Relaxed structures: bilayer ScHCl

The layers stand free in vacuum.

One layer alone (2 Cl, 2 H and 2 Sc atoms), relaxed in r2SCAN+rVV10:
6
Lattice="3.4744 0 0 -1.7372 3.0089 0 0 0 29.16" pbc="T T F"
Cl 0 2.006 16.107
Sc 0 0 17.721
H 1.737 1.003 18.228
H 0 0 19.72
Sc 1.737 1.003 20.227
Cl 0 2.006 21.841
